Relaxed surfaces of Sr3Ga3TaSi2O14 (P321)

Miller indices refer to the conventional cell with roughly a = 8.3 Å, c = 5.1 Å. A slab's termination, or an adsorbate's site, needn't be the most stable one. Unless it was free, the lattice is the bulk crystal's, which may come from another functional.

A (10-10) slab with OH added as an adsorbate (6 Ga, 1 H, 29 O, 4 Si, 6 Sr and 2 Ta atoms, net moment 1 μB), relaxed in r2SCAN with the first 36 atoms held:
48
Lattice="5.079 0 0 0 8.3055 0 0 0 30.155" pbc="T T F"
O 3.019 7.296 6.562
Sr 0.013 6.329 7.276
Si 2.672 8.145 7.863
O 3.384 1.337 7.983
O 1.122 8.196 8.242
O 3.899 4.213 8.614
Ga 2.801 2.789 8.804
O 3.497 7.349 9.108
O 1.167 5.429 9.341
O 1.174 2.705 9.549
Sr 0 0.596 10.231
Ta 0 4.153 10.231
Ga 2.539 6.265 10.231
O 3.905 2.705 10.913
O 3.905 5.468 11.144
O 1.68 7.399 11.432
O 1.174 4.286 11.826
Ga 2.539 3.097 12.061
O 1.68 1.49 12.442
Si 2.358 0 12.629
O 3.954 0 12.629
Sr 0 5.931 13.311
O 3.399 3.569 13.643
O 1.68 7.722 14.012
Sr 0 1.778 14.344
O 1.125 4.153 15.026
Si 2.721 4.153 15.026
O 3.399 5.643 15.213
Ga 2.539 7.249 15.594
O 3.905 0.133 15.829
O 3.399 3.246 16.223
O 1.174 1.315 16.511
O 1.174 6.858 16.742
Ta 0 0 17.424
Ga 2.539 2.112 17.424
Sr 0 4.749 17.424
O 3.906 6.889 18.135
O 3.924 1.341 18.315
O 1.652 3.279 18.6
O 1.208 0.154 19.013
Ga 2.593 7.295 19.375
O 1.822 5.647 19.706
O 3.966 3.925 19.792
Si 2.378 4.143 19.815
Sr 0.005 1.81 20.382
O 3.434 8.102 20.85
O 1.937 3.39 21.216
H 3.675 7.419 21.483

A (10-10) slab (6 Ga, 28 O, 4 Si, 6 Sr and 2 Ta atoms), relaxed in r2SCAN with the first 36 atoms held:
46
Lattice="5.079 0 0 0 8.3055 0 0 0 30.155" pbc="T T F"
O 3.019 7.296 6.562
Sr 0.013 6.329 7.276
Si 2.672 8.145 7.863
O 3.384 1.337 7.983
O 1.122 8.196 8.242
O 3.899 4.213 8.614
Ga 2.801 2.789 8.804
O 3.497 7.349 9.108
O 1.167 5.429 9.341
O 1.174 2.705 9.549
Sr 0 0.596 10.231
Ta 0 4.153 10.231
Ga 2.539 6.265 10.231
O 3.905 2.705 10.913
O 3.905 5.468 11.144
O 1.68 7.399 11.432
O 1.174 4.286 11.826
Ga 2.539 3.097 12.061
O 1.68 1.49 12.442
Si 2.358 0 12.629
O 3.954 0 12.629
Sr 0 5.931 13.311
O 3.399 3.569 13.643
O 1.68 7.722 14.012
Sr 0 1.778 14.344
O 1.125 4.153 15.026
Si 2.721 4.153 15.026
O 3.399 5.643 15.213
Ga 2.539 7.249 15.594
O 3.905 0.133 15.829
O 3.399 3.246 16.223
O 1.174 1.315 16.511
O 1.174 6.858 16.742
Ta 0 0 17.424
Ga 2.539 2.112 17.424
Sr 0 4.749 17.424
O 3.872 6.844 18.05
O 3.905 1.268 18.318
O 1.582 3.194 18.549
Ga 2.265 6.928 18.834
O 1.16 0.04 19.048
O 3.96 4.038 19.416
O 1.698 5.485 19.683
Si 2.41 3.987 19.795
Sr 5.068 2.17 20.379
O 2.067 3.133 21.094

A (10-10) slab (6 Ga, 28 O, 4 Si, 6 Sr and 2 Ta atoms), relaxed in HSE06+D4 with the first 36 atoms held:
46
Lattice="5.079 0 0 0 8.3055 0 0 0 30.155" pbc="T T F"
O 3.019 7.296 6.562
Sr 0.013 6.329 7.276
Si 2.672 8.145 7.863
O 3.384 1.337 7.983
O 1.122 8.196 8.242
O 3.899 4.213 8.614
Ga 2.801 2.789 8.804
O 3.497 7.349 9.108
O 1.167 5.429 9.341
O 1.174 2.705 9.549
Sr 0 0.596 10.231
Ta 0 4.153 10.231
Ga 2.539 6.265 10.231
O 3.905 2.705 10.913
O 3.905 5.468 11.144
O 1.68 7.399 11.432
O 1.174 4.286 11.826
Ga 2.539 3.097 12.061
O 1.68 1.49 12.442
Si 2.358 0 12.629
O 3.954 0 12.629
Sr 0 5.931 13.311
O 3.399 3.569 13.643
O 1.68 7.722 14.012
Sr 0 1.778 14.344
O 1.125 4.153 15.026
Si 2.721 4.153 15.026
O 3.399 5.643 15.213
Ga 2.539 7.249 15.594
O 3.905 0.133 15.829
O 3.399 3.246 16.223
O 1.174 1.315 16.511
O 1.174 6.858 16.742
Ta 0 0 17.424
Ga 2.539 2.112 17.424
Sr 0 4.749 17.424
O 3.879 6.848 18.042
O 3.906 1.264 18.312
O 1.576 3.2 18.532
Ga 2.272 6.934 18.816
O 1.167 0.043 19.031
O 3.952 4.036 19.394
O 1.699 5.491 19.653
Si 2.404 3.993 19.774
Sr 5.07 2.184 20.348
O 2.052 3.142 21.069

A (10-10) slab with OH added as an adsorbate (6 Ga, 1 H, 29 O, 4 Si, 6 Sr and 2 Ta atoms, net moment 1 μB), relaxed in HSE06+D4 with the first 36 atoms held:
48
Lattice="5.079 0 0 0 8.3055 0 0 0 30.155" pbc="T T F"
O 3.019 7.296 6.562
Sr 0.013 6.329 7.276
Si 2.672 8.145 7.863
O 3.384 1.337 7.983
O 1.122 8.196 8.242
O 3.899 4.213 8.614
Ga 2.801 2.789 8.804
O 3.497 7.349 9.108
O 1.167 5.429 9.341
O 1.174 2.705 9.549
Sr 0 0.596 10.231
Ta 0 4.153 10.231
Ga 2.539 6.265 10.231
O 3.905 2.705 10.913
O 3.905 5.468 11.144
O 1.68 7.399 11.432
O 1.174 4.286 11.826
Ga 2.539 3.097 12.061
O 1.68 1.49 12.442
Si 2.358 0 12.629
O 3.954 0 12.629
Sr 0 5.931 13.311
O 3.399 3.569 13.643
O 1.68 7.722 14.012
Sr 0 1.778 14.344
O 1.125 4.153 15.026
Si 2.721 4.153 15.026
O 3.399 5.643 15.213
Ga 2.539 7.249 15.594
O 3.905 0.133 15.829
O 3.399 3.246 16.223
O 1.174 1.315 16.511
O 1.174 6.858 16.742
Ta 0 0 17.424
Ga 2.539 2.112 17.424
Sr 0 4.749 17.424
O 3.915 6.894 18.133
O 3.92 1.333 18.307
O 1.65 3.28 18.601
O 1.206 0.162 19.005
Ga 2.592 7.303 19.354
O 1.834 5.655 19.687
O 3.961 3.901 19.792
Si 2.392 4.161 19.785
Sr 5.072 1.808 20.346
O 3.429 8.111 20.832
O 1.923 3.434 21.22
H 3.688 7.433 21.458
